Relaxed structures from a DFT study of CH3NH2 adsorbed on Hf/N-terminated HfN(100)

They can include metastable forms and reference structures, such as a clean host or a free molecule. Learned potentials proposed many of the starting structures, and made any amorphous part.

A slab (CH5Hf40N41), relaxed in rev-vdW-DF2 with the first 40 atoms held:
87
Lattice="10.1277 0 0 0 10.1277 0 0 0 25" pbc="T T F"
N 0.01 0 6
Hf 5.074 0 6
N 3.048 1.013 6
Hf 8.112 1.013 6
Hf 1.023 2.026 6
N 6.087 2.026 6
Hf 4.061 3.038 6
N 9.125 3.038 6
N 2.035 4.051 6
Hf 7.099 4.051 6
Hf 0.01 5.064 6
N 5.074 5.064 6
Hf 3.048 6.077 6
N 8.112 6.077 6
N 1.023 7.089 6
Hf 6.087 7.089 6
N 4.061 8.102 6
Hf 9.125 8.102 6
Hf 2.035 9.115 6
N 7.099 9.115 6
Hf 0.01 0 8.265
N 5.074 0 8.265
Hf 3.048 1.013 8.265
N 8.112 1.013 8.265
N 1.023 2.026 8.265
Hf 6.087 2.026 8.265
N 4.061 3.038 8.265
Hf 9.125 3.038 8.265
Hf 2.035 4.051 8.265
N 7.099 4.051 8.265
N 0.01 5.064 8.265
Hf 5.074 5.064 8.265
N 3.048 6.077 8.265
Hf 8.112 6.077 8.265
Hf 1.023 7.089 8.265
N 6.087 7.089 8.265
Hf 4.061 8.102 8.265
N 9.125 8.102 8.265
N 2.035 9.115 8.265
Hf 7.099 9.115 8.265
N 3.047 1.014 10.548
Hf 8.11 1.014 10.527
Hf 1.021 2.023 10.528
Hf 4.061 3.039 10.528
Hf 7.101 4.054 10.527
Hf 0.012 5.061 10.527
Hf 3.056 6.091 10.537
Hf 6.072 7.096 10.537
N 4.061 8.102 10.536
Hf 9.125 8.101 10.527
Hf 2.05 9.107 10.538
Hf 5.067 10.112 10.538
N 6.084 2.022 10.556
N 9.125 3.038 10.555
N 2.039 4.055 10.561
N 5.075 5.062 10.554
N 8.108 6.08 10.562
N 1.023 7.088 10.556
N 7.1 9.115 10.555
N 0.014 10.124 10.556
Hf 0.009 0 12.713
Hf 3.047 1.019 12.704
Hf 6.089 2.025 12.712
Hf 9.125 3.037 12.715
Hf 2.034 4.049 12.719
Hf 5.076 5.054 12.713
Hf 8.114 6.074 12.72
Hf 1.013 7.087 12.715
Hf 7.109 9.116 12.715
N 8.113 1.013 12.848
N 1.022 2.025 12.85
N 4.062 3.036 12.847
N 7.101 4.048 12.846
N 0.009 5.062 12.846
N 3.046 6.07 12.85
N 6.092 7.085 12.85
Hf 4.061 8.104 12.786
N 9.125 8.102 12.846
N 5.076 0.006 12.853
N 2.03 9.118 12.853
N 4.099 7.974 15.168
H 3.494 7.175 15.402
H 5.056 7.679 15.404
H 2.688 9.44 15.714
H 4.386 9.989 15.71
C 3.718 9.156 15.972
H 3.781 8.971 17.056

A slab (CH5Hf40N41), relaxed in rev-vdW-DF2 with the first 40 atoms held:
87
Lattice="10.1277 0 0 0 10.1277 0 0 0 25" pbc="T T F"
N 0.01 0 6
Hf 5.074 0 6
N 3.048 1.013 6
Hf 8.112 1.013 6
Hf 1.023 2.026 6
N 6.087 2.026 6
Hf 4.061 3.038 6
N 9.125 3.038 6
N 2.035 4.051 6
Hf 7.099 4.051 6
Hf 0.01 5.064 6
N 5.074 5.064 6
Hf 3.048 6.077 6
N 8.112 6.077 6
N 1.023 7.089 6
Hf 6.087 7.089 6
N 4.061 8.102 6
Hf 9.125 8.102 6
Hf 2.035 9.115 6
N 7.099 9.115 6
Hf 0.01 0 8.265
N 5.074 0 8.265
Hf 3.048 1.013 8.265
N 8.112 1.013 8.265
N 1.023 2.026 8.265
Hf 6.087 2.026 8.265
N 4.061 3.038 8.265
Hf 9.125 3.038 8.265
Hf 2.035 4.051 8.265
N 7.099 4.051 8.265
N 0.01 5.064 8.265
Hf 5.074 5.064 8.265
N 3.048 6.077 8.265
Hf 8.112 6.077 8.265
Hf 1.023 7.089 8.265
N 6.087 7.089 8.265
Hf 4.061 8.102 8.265
N 9.125 8.102 8.265
N 2.035 9.115 8.265
Hf 7.099 9.115 8.265
Hf 8.11 1.016 10.527
Hf 1.021 2.023 10.527
Hf 4.061 3.038 10.528
Hf 7.102 4.053 10.528
Hf 0.012 5.063 10.527
N 5.075 5.063 10.548
Hf 3.055 6.092 10.538
Hf 6.072 7.098 10.538
N 4.061 8.103 10.536
Hf 9.125 8.103 10.527
Hf 2.05 9.108 10.537
Hf 5.066 10.113 10.537
N 3.047 1.014 10.554
N 6.084 2.021 10.561
N 9.125 3.039 10.555
N 2.038 4.055 10.556
N 8.109 6.081 10.556
N 1.022 7.089 10.555
N 7.099 9.116 10.556
N 0.014 10.125 10.562
Hf 0.009 0.002 12.72
Hf 3.046 1.022 12.713
Hf 6.088 2.027 12.719
Hf 9.125 3.039 12.715
Hf 2.034 4.051 12.713
Hf 5.075 5.058 12.704
Hf 8.114 6.076 12.713
Hf 1.013 7.088 12.715
Hf 7.109 9.118 12.715
N 5.077 0.007 12.85
N 8.113 1.014 12.846
N 1.022 2.028 12.846
N 4.061 3.041 12.847
N 7.1 4.052 12.85
N 0.009 5.064 12.848
Hf 4.062 8.101 12.787
N 9.124 8.102 12.846
N 2.03 9.119 12.85
N 3.046 6.07 12.854
N 6.093 7.086 12.853
N 4.018 8.227 15.169
H 3.051 8.483 15.406
H 4.591 9.049 15.402
H 3.814 6.202 15.713
H 5.488 6.819 15.71
C 4.449 7.061 15.972
H 4.383 7.243 17.056
